Relaxed structures from a DFT study of the reaction Si-N + NH3 → Si-NH2 + H-N of one molecule with one Si-N bond in hydrogenated amorphous silicon nitride (SiN:H) with 20% H (modelled as Si44N62H26)

They can include metastable forms, forms that only their symmetry keeps from distorting, and reference structures, such as a clean host or a free molecule. Many lattices were held, and may come from another functional. Learned potentials proposed many of the starting structures, and made any amorphous part.

A cell of the film with the gas or its products, at a minimum along the reaction's path (29 H, 63 N and 44 Si atoms), relaxed in r2SCAN+rVV10:
136
Lattice="10.9457 0.0126 0.1342 0.0137 10.8447 -0.291 0.1327 -0.2902 11.6509" pbc="T T T"
Si 2.048 7.353 -0.034
N 9.901 9.166 -0.004
Si 4.766 0.706 0.084
N 4.497 3.988 0.238
N 3.539 6.395 0.208
N 9.45 6.394 0.315
N 6.526 6.543 0.349
N 0.915 3.143 0.478
Si 6.122 3.295 0.535
H 1.908 2.895 0.618
H 8.008 10.806 0.677
Si 7.942 5.618 0.768
Si 0.071 1.705 1.008
Si 10.153 7.833 1.077
N 1.168 0.356 1.249
N 5.018 8.663 1.194
N 0.948 7.457 1.299
Si 3.866 5.206 1.415
N 4.67 0.545 1.794
Si 5.894 7.312 1.772
H 3.197 2.552 1.911
H 1.847 4.229 1.93
N 5.829 3.173 2.321
H 9.389 7.935 2.311
Si 4.41 9.877 2.285
H 9.079 2.117 2.422
N 2.603 4.728 2.407
H 7.469 8.82 2.367
N 7.762 5.246 2.466
N 5.101 5.892 2.476
Si 1.467 10.614 2.525
Si 4.403 2.098 2.574
N 10.083 2.055 2.616
N 2.763 9.49 2.578
H 0.148 5.701 2.68
Si 1.587 8.169 2.775
H 8.585 4.836 2.905
N 6.969 8.092 2.889
N 0.359 9.365 2.993
Si 6.224 4.71 3.121
H 10.794 4.253 3.546
N 0.225 5.182 3.564
N 1.236 1.095 3.843
N 5.18 10.052 3.843
Si 2.251 5.198 4.03
N 1.998 7.022 3.975
H 9.155 7.561 4.122
Si 10.466 1.378 4.182
N 3.954 1.78 4.218
Si 6.235 8.773 4.296
N 9.286 0.076 4.427
H 10.624 5.704 4.399
H 4.752 6.983 4.534
Si 10.328 9.531 4.469
H 3.553 5.424 4.743
H 2.542 7.489 4.703
Si 2.32 2.006 4.898
N 6.271 4.62 4.873
N 9.601 8.053 4.902
Si 5.136 0.757 4.959
N 6.702 1.483 4.974
N 1.902 3.675 4.975
N 5.535 7.391 5.06
N 7.309 9.472 5.417
Si 7.904 0.264 5.496
H 1.09 3.742 5.59
H 8.815 4.283 5.61
Si 6.764 3.122 5.672
N 10.654 1.896 5.843
N 8.434 3.366 5.809
N 0.237 9.921 5.761
Si 6.331 6.121 5.896
H 3.103 9.5 5.979
Si 8.41 8.279 6.128
H 0.374 9.149 6.407
N 2.105 1.137 6.471
N 7.894 6.679 6.516
N 4.715 0.722 6.597
Si 0.471 0.642 6.682
Si 9.344 2.333 6.81
H 5.412 8.849 6.845
Si 3.243 -0.044 6.957
N 8.413 0.844 7.049
H 9.925 5.187 6.988
H 2.935 6.389 7.213
N 6.067 3.127 7.299
N 5.58 5.872 7.408
N 8.928 8.981 7.586
Si 8.867 5.859 7.794
N 5.234 8.675 7.83
Si 5.239 1.752 7.906
H 9.864 3.005 7.991
H 1.015 5.26 8.021
Si 9.01 10.624 8.032
N 3.104 6.625 8.197
Si 6.236 4.577 8.3
Si 4.77 7.114 8.347
N 10.593 0.447 8.38
H 8.542 8.481 8.389
H 7.743 2.366 8.482
N 3.35 -0.212 8.664
N 6.073 0.539 8.794
N 7.909 4.799 8.761
H 10.285 7.497 8.783
Si 5.02 10.069 8.788
N 4.089 2.366 9.091
Si 1.966 5.683 9.07
N 9.707 6.703 9.052
H 1.51 9.524 9.196
N 8.012 2.273 9.456
Si 2.943 1.199 9.585
N 1.355 1.88 9.595
N 5.333 4.678 9.731
N 8.358 10.502 9.712
Si 0.222 0.638 9.825
Si 7.156 0.932 10.048
Si 8.581 3.73 10.045
N 2.401 4.281 10.018
N 5.088 7.307 10.022
N 1.064 10.041 9.952
Si 4.03 3.693 10.175
N 10.345 4.136 10.203
N 1.094 6.527 10.338
Si 0.976 3.336 10.439
Si 10.404 5.897 10.437
N 5.277 9.871 10.497
Si 5.297 5.92 10.936
H 10.842 8.938 11
N 3.28 0.702 11.198
Si 4.607 8.479 11.183
N 2.882 8.645 11.296
Si 2.167 10.223 11.269
Si 9.154 10.319 11.266
N 10.203 0.897 11.423
N 6.24 1.464 11.43
N 7.763 3.827 11.608

A cell of the film with the gas or its products, at a minimum along the reaction's path (29 H, 63 N and 44 Si atoms), relaxed in r2SCAN+rVV10:
136
Lattice="10.9457 0.0126 0.1342 0.0137 10.8447 -0.291 0.1327 -0.2902 11.6509" pbc="T T T"
Si 2.02 7.361 -0.063
N 9.881 9.168 -0.004
Si 4.728 0.709 0.058
N 4.454 3.978 0.209
N 3.507 6.398 0.167
N 9.412 6.399 0.291
N 6.49 6.543 0.319
N 0.903 3.142 0.463
Si 6.089 3.298 0.51
H 1.9 2.925 0.611
H 7.993 10.82 0.666
Si 7.908 5.615 0.755
Si 0.07 1.695 0.996
Si 10.128 7.819 1.067
N 1.158 0.329 1.247
N 5.005 8.667 1.162
N 0.931 7.448 1.275
Si 3.841 5.211 1.364
N 4.613 0.541 1.77
Si 5.875 7.311 1.75
H 3.153 2.56 1.892
H 1.807 4.239 2.047
N 5.784 3.181 2.292
H 9.381 7.926 2.312
H 7.451 8.825 2.338
Si 4.385 9.865 2.264
H 9.086 2.204 2.382
N 2.602 4.761 2.423
N 7.702 5.263 2.433
Si 4.367 2.103 2.542
N 5.047 5.903 2.45
Si 1.459 10.572 2.523
N 10.072 2.022 2.58
N 2.749 9.425 2.582
H 10.572 5.261 2.816
Si 1.552 8.101 2.774
N 6.945 8.106 2.867
H 8.543 5.135 3.023
N 0.362 9.324 3.03
Si 6.195 4.722 3.087
N 1.217 1.081 3.824
N 10.231 5.087 3.767
N 5.162 10.071 3.816
N 1.867 6.889 4.007
Si 10.441 1.385 4.148
H 10.771 4.283 4.09
Si 2.516 5.216 4.063
N 3.922 1.804 4.192
H 9.22 7.53 4.175
H 10.535 5.884 4.33
Si 6.225 8.798 4.274
N 9.276 0.08 4.42
Si 10.321 9.548 4.492
H 4.7 7.064 4.564
Si 2.28 2.032 4.849
N 6.238 4.636 4.84
H 3.766 5.435 4.803
Si 5.115 0.779 4.93
N 6.68 1.505 4.945
N 1.87 3.76 4.874
H 2.014 7.389 4.892
N 9.601 8.082 4.946
N 5.527 7.422 5.05
H 8.857 4.114 5.242
N 7.291 9.498 5.401
Si 7.887 0.288 5.477
Si 6.743 3.146 5.651
H 1.315 3.933 5.716
N 10.627 1.949 5.798
N 8.391 3.44 5.847
N 0.256 9.961 5.768
Si 6.322 6.136 5.87
H 3.054 9.569 5.913
Si 8.378 8.302 6.132
N 2.079 1.22 6.446
N 7.864 6.703 6.508
H 0.211 9.248 6.492
N 4.69 0.751 6.567
Si 0.444 0.702 6.663
Si 9.32 2.38 6.783
H 5.367 8.855 6.807
Si 3.206 0.007 6.918
N 8.397 0.877 7.027
H 9.914 5.197 6.956
H 2.9 6.411 7.195
N 6.047 3.14 7.277
N 5.549 5.878 7.376
N 8.907 9.018 7.577
Si 8.851 5.853 7.754
N 5.19 8.687 7.793
Si 5.22 1.767 7.883
H 9.856 3.005 7.983
H 0.992 5.269 7.99
N 3.076 6.634 8.179
Si 8.969 -0.184 8.31
Si 6.217 4.591 8.276
Si 4.745 7.125 8.315
N 10.568 0.481 8.361
H 8.581 8.498 8.395
H 7.722 2.364 8.461
N 3.315 -0.188 8.623
N 7.886 4.812 8.745
H 10.295 7.473 8.742
N 6.048 0.546 8.767
Si 4.985 10.082 8.752
N 9.682 6.709 9.021
N 4.066 2.377 9.066
Si 1.935 5.691 9.051
H 1.491 9.533 9.169
N 7.977 2.281 9.439
Si 2.915 1.213 9.56
N 1.331 1.894 9.573
N 5.305 4.69 9.705
N 8.338 10.52 9.703
Si 0.203 0.647 9.805
N 1.038 10.044 9.925
Si 7.125 0.937 10.033
Si 8.55 3.738 10.025
N 2.37 4.29 9.993
N 5.066 7.322 9.988
Si 4.001 3.705 10.147
N 10.317 4.141 10.189
N 1.06 6.537 10.312
Si 0.948 3.343 10.427
Si 10.367 5.905 10.414
N 5.242 9.882 10.461
Si 5.278 5.938 10.899
H 10.815 8.929 10.992
N 3.245 0.706 11.171
Si 4.586 8.488 11.154
Si 2.14 10.221 11.245
N 2.86 8.648 11.27
Si 9.139 10.327 11.257
N 10.199 0.896 11.409
N 6.204 1.464 11.412
N 7.725 3.828 11.585

A cell of the film after the reaction (29 H, 63 N and 44 Si atoms), relaxed in r2SCAN+rVV10:
136
Lattice="10.9457 0.0126 0.1342 0.0137 10.8447 -0.291 0.1327 -0.2902 11.6509" pbc="T T T"
Si 1.998 7.379 -0.115
N 9.847 9.19 -0.084
N 4.434 4.019 0.213
N 3.459 6.393 0.184
N 9.395 6.419 0.245
N 6.454 6.524 0.325
N 0.833 3.21 0.402
Si 6.08 3.317 0.491
H 1.818 3.041 0.647
Si 7.9 5.631 0.725
H 7.951 -0.009 0.909
Si 10.096 7.858 0.998
N 1.118 0.455 1.143
Si 10.943 1.784 1.058
N 0.893 7.556 1.191
N 4.951 8.653 1.17
Si 3.761 5.223 1.422
N 4.706 0.571 1.742
Si 5.828 7.298 1.742
H 3.175 2.602 1.94
H 1.656 4.412 2.071
H 9.339 7.994 2.23
Si 4.384 9.914 2.224
N 5.806 3.177 2.282
H 7.418 8.801 2.299
H 9.014 2.065 2.37
N 7.727 5.259 2.423
N 2.711 9.67 2.425
Si 1.412 10.763 2.418
N 10.022 2.035 2.546
Si 4.395 2.091 2.547
N 2.483 4.853 2.483
N 5.034 5.882 2.468
Si 1.548 8.359 2.58
N 6.929 8.075 2.833
H 8.576 4.933 2.886
N 0.303 9.504 2.869
Si 6.198 4.709 3.078
N 1.209 1.216 3.771
N 2.139 7.35 3.775
N 5.135 10.008 3.799
Si 2.096 5.634 3.985
H 9.112 7.493 4.019
Si 10.426 1.434 4.135
N 3.947 1.678 4.169
Si 6.211 8.75 4.243
Si 10.242 9.55 4.333
N 9.235 0.127 4.373
N 0.457 5.335 4.38
H 4.737 6.978 4.484
H 2.645 7.865 4.494
H 0.162 4.468 4.805
N 6.233 4.598 4.836
H 10.848 6.146 4.814
N 9.545 8.051 4.759
Si 5.124 0.695 4.931
N 6.663 1.461 4.944
Si 2.358 1.778 4.938
H 3.207 5.586 4.972
N 5.518 7.373 5.018
N 2.282 3.421 5.404
N 7.283 9.466 5.358
Si 7.876 0.265 5.457
H 8.817 4.218 5.491
Si 6.743 3.099 5.632
H 3.206 3.764 5.658
N 0.085 9.861 5.672
N 10.677 1.88 5.828
N 8.418 3.329 5.769
Si 6.314 6.106 5.854
Si 8.402 8.266 6.043
H 3.204 9.282 6.048
H 1.644 3.625 6.17
H 0.39 9.052 6.205
N 2.073 0.836 6.413
N 7.88 6.666 6.446
Si 0.411 0.536 6.633
N 4.677 0.659 6.565
Si 3.283 10.62 6.674
Si 9.343 2.314 6.78
H 5.581 8.843 6.868
N 8.394 0.833 7.009
H 9.883 5.144 6.964
H 2.872 6.509 7.148
N 6.019 3.107 7.248
N 5.551 5.86 7.364
N 8.879 8.956 7.524
Si 8.834 5.844 7.739
N 5.274 8.663 7.819
Si 5.196 1.725 7.858
H 0.995 5.289 7.929
H 9.851 2.989 7.962
Si 8.971 10.593 7.985
N 3.076 6.663 8.141
N 10.562 0.394 8.333
Si 6.195 4.561 8.258
Si 4.754 7.11 8.311
H 8.449 8.455 8.305
H 7.723 2.374 8.425
N 3.372 10.572 8.38
N 7.862 4.799 8.71
H 10.207 7.523 8.728
N 6.049 0.538 8.754
Si 5.037 10.05 8.784
N 4.04 2.349 9.027
Si 1.934 5.704 8.995
N 9.66 6.707 8.99
H 1.461 9.511 9.165
N 7.99 2.284 9.399
Si 2.914 1.171 9.539
N 1.326 1.875 9.535
N 5.288 4.655 9.689
N 8.312 10.501 9.652
Si 0.185 0.641 9.77
N 2.362 4.289 9.928
N 1.041 10.059 9.912
Si 7.135 0.953 9.995
Si 8.543 3.744 9.996
N 5.03 7.278 9.998
Si 3.978 3.679 10.123
N 10.304 4.152 10.127
N 1.054 6.535 10.262
Si 0.936 3.35 10.361
Si 10.359 5.909 10.374
N 5.291 9.858 10.487
Si 5.222 5.884 10.918
H 10.799 8.97 10.936
Si 4.576 8.474 11.148
N 3.28 0.707 11.155
N 2.854 8.663 11.222
Si 2.145 10.249 11.22
Si 9.107 10.342 11.205
N 10.14 0.932 11.341
N 6.209 1.497 11.363
N 7.722 3.842 11.558
Si 4.897 0.423 11.687

A cell of the film with the gas or its products, at a minimum along the reaction's path (29 H, 63 N and 44 Si atoms), relaxed in r2SCAN+rVV10:
136
Lattice="10.9457 0.0126 0.1342 0.0137 10.8447 -0.291 0.1327 -0.2902 11.6509" pbc="T T T"
Si 2.072 7.446 -0.052
Si 4.761 0.795 0.039
H 7.64 9.58 -0.044
N 4.457 4.031 0.217
N 3.56 6.475 0.165
N 10.005 9.286 0.219
N 9.441 6.492 0.32
N 6.504 6.569 0.347
N 0.935 3.176 0.422
H 1.92 2.868 0.495
Si 6.099 3.386 0.492
Si 7.952 5.684 0.773
Si 0.092 1.752 1.01
Si 10.214 7.852 1.154
N 5.062 8.729 1.173
N 1.223 0.415 1.302
N 1.019 7.523 1.306
Si 3.803 5.263 1.371
N 8.092 0.574 1.601
H 8.163 1.593 1.605
H 1.724 4.302 1.597
H 7.098 0.345 1.701
N 4.695 0.612 1.76
Si 5.863 7.331 1.762
H 3.206 2.655 1.954
N 2.404 4.808 2.2
N 5.851 3.24 2.283
H 7.568 8.69 2.332
Si 4.458 9.933 2.264
H 9.519 7.836 2.444
H 8.58 0.264 2.462
N 7.778 5.265 2.462
N 5.023 5.921 2.475
Si 4.433 2.166 2.552
H 9.561 2.984 2.553
N 2.835 9.505 2.607
Si 1.542 10.648 2.571
N 10.248 2.235 2.661
Si 1.66 8.168 2.796
N 6.979 8.059 2.887
Si 6.211 4.768 3.102
H 8.343 5.79 3.124
N 0.466 9.382 3.088
H 0.197 5.052 3.55
Si 1.681 5.144 3.695
N 5.271 10.135 3.794
N 1.317 1.135 3.899
N 2.018 6.887 3.941
Si 10.561 1.52 4.21
N 4.018 1.845 4.199
H 9.606 7.465 4.338
Si 6.296 8.841 4.271
N 9.393 0.176 4.423
H 4.715 7.155 4.569
Si 10.446 9.638 4.553
Si 5.201 0.826 4.938
N 6.758 1.57 4.945
Si 2.396 2.123 4.873
N 2.085 3.88 4.889
N 6.263 4.71 4.855
H 2.094 7.247 4.893
N 9.748 8.175 5.049
N 5.542 7.501 5.069
H 8.891 4.309 5.423
N 7.391 9.559 5.358
Si 7.975 0.363 5.479
Si 6.79 3.217 5.657
H 1.522 4.034 5.734
N 8.446 3.496 5.832
N 0.348 10.087 5.831
N 10.71 2.063 5.858
Si 6.342 6.216 5.885
H 3.095 9.665 5.885
Si 8.449 8.373 6.142
N 2.165 1.346 6.489
N 7.907 6.775 6.493
N 4.758 0.799 6.569
H 0.289 9.374 6.553
Si 0.525 0.826 6.736
Si 9.371 2.463 6.809
H 5.353 8.921 6.802
Si 3.257 0.085 6.92
N 8.459 0.956 7.028
H 9.939 5.28 7
H 2.929 6.505 7.221
N 6.079 3.215 7.277
N 5.582 5.956 7.39
N 8.91 9.103 7.603
Si 8.879 5.954 7.788
N 5.233 8.762 7.798
Si 5.246 1.842 7.886
H 9.874 3.103 8.012
H 1.015 5.377 8
N 3.114 6.717 8.205
Si 9.011 -0.098 8.338
Si 6.242 4.664 8.287
Si 4.784 7.205 8.333
N 10.607 0.557 8.408
H 8.503 8.623 8.408
H 7.734 2.482 8.454
N 3.349 -0.124 8.624
N 6.075 0.632 8.77
N 7.904 4.909 8.76
H 10.251 7.63 8.808
Si 5.022 10.161 8.751
N 4.074 2.444 9.058
Si 1.96 5.778 9.066
N 9.7 6.811 9.055
H 1.48 9.55 9.246
N 7.981 2.394 9.433
Si 2.919 1.275 9.555
N 1.331 1.941 9.584
N 5.325 4.75 9.714
Si 0.181 0.691 9.889
N 8.362 -0.211 9.994
Si 7.169 1.024 10.018
Si 8.577 3.832 10.036
N 2.385 4.358 9.986
N 5.131 7.395 9.999
N 1.082 10.121 9.987
Si 4.012 3.768 10.145
N 10.338 4.242 10.199
N 1.1 6.62 10.336
Si 0.96 3.406 10.402
Si 10.4 6.011 10.439
N 5.273 9.964 10.458
Si 5.303 6.002 10.908
N 3.279 0.798 11.18
Si 4.646 8.564 11.161
N 2.921 8.731 11.291
Si 2.196 10.306 11.281
N 6.244 1.544 11.406
Si 8.96 10.201 11.374
N 10.178 0.894 11.487
H 11.031 9.276 11.457
N 7.76 3.898 11.61

A cell of the film after the reaction (29 H, 63 N and 44 Si atoms), relaxed in r2SCAN+rVV10:
136
Lattice="10.9457 0.0126 0.1342 0.0137 10.8447 -0.291 0.1327 -0.2902 11.6509" pbc="T T T"
N 7.636 4.199 -0.012
Si 2.065 7.473 -0.028
N 9.893 9.098 0
Si 4.75 0.826 0.094
N 3.557 6.511 0.215
N 4.472 4.073 0.271
N 9.448 6.447 0.354
N 6.501 6.587 0.412
N 1.091 3.269 0.483
H 2.081 2.996 0.559
Si 6.116 3.405 0.557
Si 7.944 5.69 0.814
N 7.865 10.512 0.943
Si 0.166 1.913 1.07
Si 10.208 7.835 1.135
N 5.025 8.753 1.218
N 1.166 0.47 1.302
N 1.006 7.566 1.323
H 7.014 0.213 1.403
Si 3.816 5.31 1.431
H 8.585 10.715 1.634
H 1.746 4.381 1.657
N 4.669 0.649 1.81
Si 5.869 7.38 1.822
H 3.202 2.701 2.016
N 5.841 3.269 2.345
N 2.425 4.874 2.275
H 7.422 8.886 2.337
Si 4.438 9.971 2.313
H 9.497 7.923 2.409
H 9.203 2.505 2.456
N 7.742 5.338 2.506
N 5.037 5.964 2.533
Si 4.428 2.201 2.608
N 2.798 9.57 2.623
Si 1.505 10.714 2.578
N 10.17 2.242 2.658
Si 1.628 8.229 2.818
N 6.962 8.159 2.913
H 8.58 5.18 3.061
N 0.428 9.447 3.082
Si 6.209 4.805 3.157
H 0.198 5.096 3.589
Si 1.679 5.207 3.755
N 1.291 1.232 3.879
N 5.229 10.163 3.859
N 1.988 6.962 3.981
Si 10.518 1.553 4.217
N 4.003 1.882 4.253
H 9.472 7.554 4.274
Si 6.278 8.874 4.316
N 9.359 0.219 4.455
Si 10.399 9.678 4.548
H 4.734 7.158 4.608
Si 2.377 2.171 4.904
N 2.076 3.933 4.947
N 6.258 4.729 4.91
H 2.042 7.339 4.929
Si 5.183 0.858 4.991
N 6.741 1.597 4.997
N 9.714 8.2 5.024
N 5.551 7.517 5.116
N 7.368 9.586 5.417
Si 7.956 0.386 5.512
H 8.886 4.347 5.497
Si 6.787 3.238 5.704
H 1.512 4.08 5.792
N 0.319 10.108 5.827
N 10.701 2.083 5.873
N 8.447 3.508 5.854
Si 6.356 6.236 5.931
H 3.096 9.684 5.953
Si 8.45 8.392 6.16
N 2.156 1.354 6.504
N 7.924 6.79 6.536
H 0.322 9.374 6.53
N 4.762 0.83 6.631
Si 0.515 0.841 6.732
Si 9.369 2.477 6.837
H 5.418 8.958 6.866
Si 3.261 0.114 6.969
H 9.956 5.284 7.021
N 8.454 0.969 7.066
H 2.944 6.564 7.239
N 6.105 3.234 7.338
N 5.611 5.981 7.448
N 8.944 9.113 7.622
Si 8.897 5.951 7.816
Si 5.282 1.858 7.944
N 5.259 8.789 7.855
H 9.876 3.129 8.032
H 1.043 5.401 8.017
N 3.129 6.76 8.226
Si 6.27 4.686 8.341
Si 9.021 -0.091 8.362
N 10.609 0.599 8.419
Si 4.8 7.23 8.378
H 8.58 8.581 8.413
H 7.756 2.473 8.529
N 3.358 -0.097 8.677
N 6.11 0.64 8.833
N 7.941 4.897 8.804
H 10.317 7.596 8.802
Si 5.032 10.184 8.806
N 4.124 2.466 9.121
Si 1.986 5.805 9.083
N 9.718 6.819 9.074
H 1.325 9.609 9.302
N 8.064 2.353 9.49
Si 2.954 1.312 9.595
N 1.387 2.006 9.59
N 5.359 4.782 9.769
Si 0.198 0.819 9.875
N 2.432 4.4 10.002
N 8.413 -0.224 10.078
Si 7.192 1.028 10.101
Si 8.623 3.822 10.087
N 5.116 7.42 10.052
N 0.994 10.21 10.053
Si 4.048 3.802 10.192
N 10.382 4.258 10.226
Si 1.013 3.454 10.449
N 1.113 6.632 10.356
Si 10.414 6.018 10.466
N 5.286 9.987 10.522
H 7.603 8.324 10.773
Si 5.305 6.029 10.965
Si 8.488 9.435 11.138
N 3.272 0.816 11.218
Si 4.615 8.589 11.21
H 10.821 9.317 11.241
N 2.887 8.772 11.3
Si 2.159 10.348 11.307
N 10.281 1.39 11.431
N 6.236 1.572 11.454
H 9.393 0.924 11.587

A cell of the film with the gas or its products, at a minimum along the reaction's path (29 H, 63 N and 44 Si atoms), relaxed in r2SCAN+rVV10:
136
Lattice="11.0568 -0.1076 -0.2274 -0.1073 10.9765 0.3192 -0.229 0.3193 11.3428" pbc="T T T"
Si 2.928 9.15 0.369
N 1.795 1.271 0.55
H 2.77 6.828 0.583
N 5.531 1.552 0.757
N 3.475 7.535 0.824
N 4.289 10.106 0.799
N 8.603 0.928 1.024
Si 4.699 3.034 0.962
N 8.846 4.044 1.05
N 6.06 4.142 0.988
Si 0.666 10.929 1.213
H 1.261 4.519 1.276
N 0.744 3.653 1.438
N 1.712 9.582 1.485
Si 6.947 0.988 1.571
Si 1.901 2.413 1.805
Si 10.311 3.967 1.936
N 3.384 3.257 2.027
H 10.067 8.908 1.954
N 10.941 0.217 2.142
Si 7.418 3.756 2.058
N 10.672 8.101 2.091
H 6.536 6.491 2.296
N 6.531 10.365 2.312
H 5.044 5.303 2.381
Si 9.51 1.104 2.514
H 7.27 9.693 2.476
Si 4.875 10.029 2.477
Si 3.805 7.224 2.555
N 7.04 2.17 2.827
N 10.628 5.418 2.759
Si 1.218 8.64 2.809
N 4.24 5.615 2.936
N 9.892 2.732 3.077
N 2.218 7.3 3.127
N 4.456 0.282 3.227
Si 10.098 6.978 3.192
N 1.949 1.543 3.308
N 4.829 8.46 3.259
Si 3.423 4.215 3.494
N 7.806 4.634 3.494
Si 7.194 6.222 3.587
N 8.51 7.343 3.651
Si 0.914 0.258 3.768
N 8.742 0.412 3.925
H 5.133 0.088 3.991
Si 3.473 1.414 4.058
H 2.189 7.101 4.123
Si 9.076 3.643 4.32
N 1.223 9.561 4.27
Si 7.36 1.452 4.42
N 1.921 4.542 4.365
N 4.217 3.008 4.504
Si 0.423 5.384 4.488
N 6.106 6.64 4.927
N 0.19 7.066 4.882
Si 5.606 8.295 4.89
H 1.842 3.752 5.016
N 10.272 4.482 5.232
N 8.141 2.658 5.344
Si 8.515 8.001 5.255
N 0.287 0.513 5.385
N 7.133 9.033 5.393
N 6.146 0.631 5.528
N 9.875 9.015 5.472
Si 9.621 10.725 5.526
N 3.116 0.642 5.557
Si 0.474 8.638 5.604
H 3.645 8.9 5.978
Si 4.687 3.697 6.053
H 3.744 4.82 6.119
N 8.409 6.526 6.223
N 4.65 8.876 6.165
N 6.252 4.386 6.446
Si 4.559 0.826 6.516
Si 6.72 6.085 6.477
Si 9.654 5.374 6.578
Si 7.029 10.305 6.559
Si 1.565 11.022 6.705
Si 7.548 3.318 6.806
N 8.634 10.916 6.899
N 1.358 9.224 7.071
N 4.46 2.421 7.224
N 8.736 4.3 7.54
H 0.843 5.495 7.513
N -0.032 5.981 7.691
H 10.081 1.838 7.79
N 7.364 1.966 7.82
H 4.071 5.295 7.822
N 1.654 0.827 7.914
Si 8.841 1.031 7.871
N 6.2 6.835 8.03
Si 4.802 9.126 7.971
N 6.488 9.78 8.075
N 4.012 10.67 8.071
H 9.309 3.776 8.195
H 0.76 1.089 8.321
N 3.49 7.801 8.259
H 9.322 8.168 8.441
Si 4.512 6.457 8.565
Si 1.949 8.493 8.651
Si 4.099 2.837 8.878
H 2.971 3.783 8.937
N 9.147 7.25 8.854
Si 10.599 6.375 9.041
Si 2.81 11.165 9.186
Si 7.509 7.074 9.301
N 8.754 0.247 9.427
Si 6.806 2.243 9.411
N 5.587 3.451 9.562
N 0.876 7.512 9.641
Si 7.166 10.247 9.629
N 3.627 1.419 9.827
N 6.289 0.591 10.019
N 4.912 8.832 9.959
N 2.305 9.724 10.005
N 8.185 2.892 10.198
N 10.19 5.108 10.159
N 7.399 5.604 10.228
N 4.65 5.988 10.214
H 4.049 8.378 10.219
H 5.673 8.248 10.316
N 7.405 8.62 10.267
H 0.708 8.028 10.506
Si 5.875 4.874 10.6
H 4.992 9.61 10.616
Si 8.646 4.51 10.685
H -0.095 4.634 10.717
Si 8.975 1.46 10.76
H 10.39 1.848 10.808
Si 4.81 0.779 10.917
H 2.022 1.75 10.994
H 4.227 6.533 10.969
H 8.101 8.541 11.011
H 3.735 3.63 11.067
H 10.564 10.686 11.279

A cell of the film with the gas or its products, at a minimum along the reaction's path (29 H, 63 N and 44 Si atoms), relaxed in r2SCAN+rVV10:
136
Lattice="11.0568 -0.1076 -0.2274 -0.1073 10.9765 0.3192 -0.229 0.3193 11.3428" pbc="T T T"
H 6.1 8.336 0.248
Si 2.886 9.14 0.316
N 1.725 1.277 0.51
N 5.484 1.541 0.693
N 4.259 10.086 0.73
H 7.08 7.134 0.775
N 3.233 7.516 0.781
N 6.142 7.519 0.847
Si 4.681 3.034 0.923
N 8.543 0.913 0.977
N 8.833 4.046 1.017
N 6.059 4.123 0.958
H 1.247 4.549 1.235
Si 0.635 10.908 1.19
N 0.734 3.68 1.402
Si 6.886 0.991 1.533
N 1.712 9.603 1.496
Si 1.859 2.416 1.762
H 6.021 7.837 1.802
Si 10.297 3.968 1.905
H 10.024 8.904 1.912
N 3.37 3.202 2.01
Si 7.41 3.753 2.036
N 10.886 0.182 2.111
N 10.632 8.108 2.086
H 4.977 5.312 2.289
N 6.46 10.38 2.31
H 6.453 6.216 2.409
Si 3.678 7.194 2.448
Si 4.794 10.037 2.421
Si 9.465 1.084 2.464
H 7.207 9.723 2.497
N 10.595 5.418 2.738
N 6.996 2.173 2.786
N 4.164 5.609 2.838
Si 1.178 8.649 2.796
N 9.882 2.705 3.031
N 4.37 0.287 3.178
Si 10.052 6.974 3.171
N 2.162 7.313 3.171
N 4.749 8.44 3.178
N 1.871 1.554 3.271
Si 3.381 4.219 3.442
N 7.838 4.579 3.502
Si 7.178 6.132 3.643
N 8.446 7.32 3.614
Si 0.854 0.256 3.742
H 5.061 0.105 3.932
N 8.688 0.404 3.882
Si 3.408 1.446 3.998
H 2.248 7.239 4.181
Si 9.097 3.597 4.304
N 1.896 4.549 4.332
N 1.178 9.564 4.271
Si 7.317 1.462 4.371
N 4.174 3.038 4.482
Si 0.405 5.397 4.457
Si 5.535 8.262 4.782
N 6.043 6.616 4.92
N 0.124 7.065 4.876
H 1.812 3.759 4.979
N 10.273 4.463 5.211
Si 8.454 8.002 5.214
N 8.136 2.626 5.321
N 7.046 9.023 5.325
N 0.223 0.506 5.366
N 3.049 0.694 5.51
N 6.073 0.662 5.466
N 9.816 9.014 5.451
Si 9.557 10.721 5.493
Si 0.421 8.632 5.599
H 3.517 9.012 5.688
Si 4.645 3.751 6.022
N 4.487 8.875 5.981
H 3.734 4.897 6.129
N 8.367 6.527 6.182
N 6.229 4.386 6.402
Si 4.484 0.931 6.462
Si 9.624 5.381 6.529
Si 6.685 6.082 6.461
Si 6.94 10.314 6.469
Si 1.517 11.041 6.676
Si 7.523 3.32 6.758
N 8.538 10.893 6.856
N 1.355 9.205 7.071
N 4.393 2.492 7.197
H 0.807 5.611 7.449
N 8.707 4.306 7.496
N -0.093 6.04 7.639
H 10.009 1.806 7.736
Si 4.653 9.257 7.673
Si 8.759 1.018 7.825
N 7.3 1.981 7.773
N 1.57 0.862 7.874
H 3.924 5.546 7.898
N 6.222 6.832 7.983
N 6.304 9.79 7.958
N 3.916 10.758 7.997
H 9.286 3.784 8.149
H 0.665 1.113 8.262
N 3.698 8.08 8.505
H 9.332 8.245 8.52
Si 4.583 6.612 8.648
Si 1.979 8.556 8.698
Si 2.836 0.251 8.836
Si 4.042 2.892 8.859
H 2.934 3.86 8.914
N 9.159 7.313 8.902
Si 10.608 6.4 9.015
Si 7.487 7.099 9.241
N 8.634 0.229 9.365
Si 6.745 2.275 9.362
N 5.54 3.5 9.521
Si 6.991 10.274 9.511
N 1.008 7.392 9.572
N 3.561 1.467 9.788
N 6.184 0.618 9.919
N 2.235 9.798 9.985
N 10.183 5.108 10.11
N 7.223 8.664 10.07
N 8.133 2.9 10.16
N 7.399 5.634 10.205
N 4.703 6.109 10.279
Si 8.634 4.52 10.648
Si 5.871 4.894 10.576
H 1.222 7.488 10.569
Si 8.896 1.438 10.701
H 10.319 1.791 10.723
H -0.103 4.624 10.655
Si 4.742 0.76 10.856
H 1.894 1.79 10.936
H 7.867 8.655 10.866
H 3.713 3.693 11.043
H 4.998 6.85 10.962
H 10.542 10.652 11.254
H 3.384 7.183 11.44
